Relaxed structures: SrPdAuSi2

Films of SrPdAuSi2 with (100) faces were cut to different thicknesses. Each has the bulk's composition, and bare surfaces. The in-plane lattice was held at the bulk's, and all atoms relaxed.

The (100) surface of SrPdAuSi2 (I-4m2), 4.3 Å film, relaxed in r2SCAN:
10
Lattice="9.9847 0 0 0 4.3749 0 0 0 15.1673" pbc="T T F"
Sr 5.046 2.187 6.35
Si 1.169 2.187 6.421
Si 8.751 2.187 6.501
Au 2.255 0 6.608
Pd 7.741 0 6.858
Pd 2.749 2.187 8.309
Au 7.248 2.187 8.559
Si 3.758 0 8.667
Si 6.161 0 8.747
Sr 0.053 0 8.818

The (100) surface of SrPdAuSi2 (I-4m2), 4.3 Å film, relaxed in PBEsol:
10
Lattice="9.9403 0 0 0 4.3349 0 0 0 15.1673" pbc="T T F"
Si 1.162 2.167 6.4
Sr 5.038 2.167 6.38
Si 8.699 2.167 6.503
Au 2.255 0 6.59
Pd 7.697 0 6.874
Pd 2.727 2.167 8.293
Au 7.225 2.167 8.578
Si 3.729 0 8.664
Sr 0.068 0 8.787
Si 6.132 0 8.767

The (100) surface of SrPdAuSi2 (I-4m2), 6.5 Å film, relaxed in r2SCAN:
15
Lattice="9.9847 0 0 0 4.3749 0 0 0 17.3346" pbc="T T F"
Si 8.721 2.187 6.319
Si 1.18 2.187 6.446
Sr 5.035 2.187 6.386
Au 2.344 0 6.686
Pd 7.649 0 6.722
Si 3.849 0 8.667
Si 6.212 0 8.667
Sr 9.939 0 8.667
Pd 2.564 2.187 8.667
Au 7.457 2.187 8.667
Au 2.344 0 10.649
Pd 7.649 0 10.613
Si 1.18 2.187 10.889
Sr 5.035 2.187 10.948
Si 8.721 2.187 11.015

The (100) surface of SrPdAuSi2 (I-4m2), 6.5 Å film, relaxed in PBEsol:
15
Lattice="9.9403 0 0 0 4.3349 0 0 0 17.3346" pbc="T T F"
Si 8.668 2.167 6.346
Sr 5.012 2.167 6.412
Si 1.189 2.167 6.472
Au 2.344 0 6.688
Pd 7.608 0 6.731
Si 3.821 0 8.667
Si 6.18 0 8.667
Sr 9.899 0 8.667
Pd 2.54 2.167 8.667
Au 7.44 2.167 8.667
Au 2.344 0 10.647
Pd 7.608 0 10.604
Si 1.189 2.167 10.863
Sr 5.012 2.167 10.923
Si 8.668 2.167 10.988

The (100) surface of SrPdAuSi2 (I-4m2), 8.7 Å film, relaxed in r2SCAN:
20
Lattice="9.9847 0 0 0 4.3749 0 0 0 19.5019" pbc="T T F"
Si 1.18 2.187 6.445
Sr 5.041 2.187 6.394
Si 8.722 2.187 6.372
Au 2.337 0 6.624
Pd 7.653 0 6.737
Si 3.812 0 8.599
Si 6.205 0 8.67
Sr 9.97 0 8.687
Pd 2.505 2.187 8.651
Au 7.49 2.187 8.676
Au 2.498 0 10.825
Si 1.213 2.187 10.832
Sr 4.977 2.187 10.814
Pd 7.497 0 10.851
Si 8.804 2.187 10.903
Pd 2.66 2.187 12.765
Au 7.33 2.187 12.878
Sr 0.048 0 13.108
Si 3.73 0 13.13
Si 6.172 0 13.057

The (100) surface of SrPdAuSi2 (I-4m2), 8.7 Å film, relaxed in PBEsol:
20
Lattice="9.9403 0 0 0 4.3349 0 0 0 19.5019" pbc="T T F"
Sr 5.021 2.167 6.434
Si 8.671 2.167 6.398
Si 1.184 2.167 6.475
Au 2.342 0 6.64
Pd 7.607 0 6.758
Si 3.79 0 8.621
Si 6.177 0 8.695
Sr 9.926 0 8.686
Pd 2.491 2.167 8.658
Au 7.463 2.167 8.688
Au 2.493 0 10.814
Pd 7.461 0 10.844
Si 1.207 2.167 10.806
Sr 4.956 2.167 10.816
Si 8.76 2.167 10.881
Pd 2.637 2.167 12.743
Au 7.312 2.167 12.862
Si 6.154 0 13.027
Sr 0.05 0 13.068
Si 3.7 0 13.104
